Relaxed crystal structures

Hf3Co8Zn (R3m), relaxed in r2SCAN:
{"group": "R3m", "cell": {"a": 4.819, "c": 23.647}, "sites": [["Hf", "3a", 0, 0, 0], ["Hf", "3a", 0, 0, 0.128], ["Hf", "3a", 0, 0, 0.5112], ["Co", "3a", 0, 0, 0.3173], ["Co", "3a", 0, 0, 0.817], ["Co", "9b", 0.1663, 0.8337, 0.4], ["Co", "9b", 0.166, 0.834, 0.9005], ["Zn", "3a", 0, 0, 0.6328]]}

Hf3Ru2 (P4/mmm), relaxed in r2SCAN:
{"group": "P4/mmm", "cell": {"a": 3.232, "c": 17.114}, "sites": [["Hf", "1a", 0, 0, 0], ["Hf", "1d", 0.5, 0.5, 0.5], ["Hf", "2g", 0, 0, 0.1892], ["Hf", "2g", 0, 0, 0.3776], ["Ru", "2h", 0.5, 0.5, 0.0943], ["Ru", "2h", 0.5, 0.5, 0.2827]]}

Hf3Ru2 (I4/mmm), relaxed in r2SCAN:
{"group": "I4/mmm", "cell": {"a": 3.239, "c": 16.919}, "sites": [["Hf", "2a", 0, 0, 0], ["Hf", "4e", 0, 0, 0.1902], ["Ru", "4e", 0, 0, 0.4052]]}
